Relaxed surfaces of TlCl7Bi4O4 (C2221)

Miller indices refer to the conventional cell with roughly a = 5.5 Å, b = 43.9 Å, c = 5.5 Å. A slab's termination, or an adsorbate's site, needn't be the most stable one. Unless it was free, the lattice is the bulk crystal's, which may come from another functional.

A (010) slab (8 Bi, 14 Cl, 8 O and 2 Tl atoms), relaxed in r2SCAN+rVV10:
32
Lattice="5.452 0 0 0 5.456 0 0 0 34.345" pbc="T T F"
Cl 2.725 1.366 7.101
Cl 0.001 4.09 7.101
Bi 0.003 1.368 8.484
Bi 2.723 4.088 8.484
O 1.363 0 9.748
O 1.363 2.728 9.745
O 4.089 2.728 9.747
O 4.089 0 9.75
Bi 2.73 1.359 11.012
Bi 5.448 4.097 11.012
Cl 5.42 1.322 12.366
Cl 2.758 4.134 12.366
Cl 2.55 1.59 14.622
Cl 0.176 3.866 14.622
Tl 4.089 0 15.441
Cl 0 1.377 17.173
Cl 2.726 4.079 17.173
Tl 1.363 0 18.904
Cl 2.902 1.59 19.723
Cl 5.276 3.866 19.723
Cl 0.032 1.322 21.979
Cl 2.694 4.134 21.979
Bi 2.722 1.359 23.333
Bi 0.004 4.097 23.333
O 1.363 0 24.595
O 4.089 0 24.597
O 1.363 2.728 24.598
O 4.089 2.728 24.6
Bi 5.449 1.368 25.861
Bi 2.729 4.088 25.861
Cl 2.727 1.366 27.244
Cl 5.451 4.09 27.244

A (010) slab (16 Bi, 28 Cl, 16 O and 4 Tl atoms), relaxed in r2SCAN+rVV10 with the first 34 atoms held:
64
Lattice="5.452 0 0 0 5.456 0 0 0 56.3497" pbc="T T F"
Cl 0 1.365 17.173
Cl 2.726 4.091 17.173
Tl 1.363 0 18.884
Cl 2.886 1.574 19.711
Cl 5.292 3.882 19.711
Cl 0.028 1.326 21.969
Cl 2.698 4.13 21.969
Bi 2.721 1.358 23.304
Bi 0.005 4.098 23.304
O 1.363 0 24.549
O 4.089 0 24.551
O 1.363 2.728 24.552
O 4.089 2.728 24.553
Bi 5.448 1.369 25.8
Bi 2.73 4.087 25.8
Cl 2.727 1.365 27.115
Cl 5.451 4.091 27.115
Cl 0.001 1.363 29.235
Cl 2.725 4.093 29.235
Bi 2.722 1.359 30.55
Bi 0.004 4.097 30.55
O 1.363 0 31.796
O 4.089 0 31.798
O 1.363 2.728 31.798
O 4.089 2.728 31.8
Bi 5.447 1.37 33.046
Bi 2.731 4.086 33.046
Cl 2.754 1.402 34.381
Cl 5.424 4.054 34.381
Cl 0.16 1.154 36.638
Cl 2.566 4.302 36.638
Tl 4.089 2.728 37.466
Cl 2.726 1.363 39.177
Cl 0 4.093 39.177
Cl 2.725 1.365 7.09
Cl 0.001 4.091 7.09
Bi 0.003 1.368 8.469
Bi 2.723 4.088 8.469
O 1.363 0 9.733
O 4.089 0 9.734
O 1.363 2.728 9.73
O 4.089 2.728 9.732
Bi 2.73 1.359 10.997
Bi 5.448 4.097 10.997
Cl 5.42 1.321 12.352
Cl 2.758 4.135 12.352
Cl 2.551 1.595 14.617
Cl 0.175 3.861 14.617
Tl 4.089 0 15.431
Tl 1.363 2.728 40.918
Cl 5.277 1.133 41.733
Cl 2.901 4.323 41.733
Cl 2.694 1.407 43.998
Cl 0.032 4.049 43.998
Bi 0.004 1.369 45.353
Bi 2.722 4.087 45.353
O 1.363 0 46.618
O 4.089 0 46.619
O 1.363 2.728 46.616
O 4.089 2.728 46.617
Bi 2.729 1.36 47.881
Bi 5.449 4.096 47.881
Cl 5.451 1.363 49.26
Cl 2.727 4.093 49.26
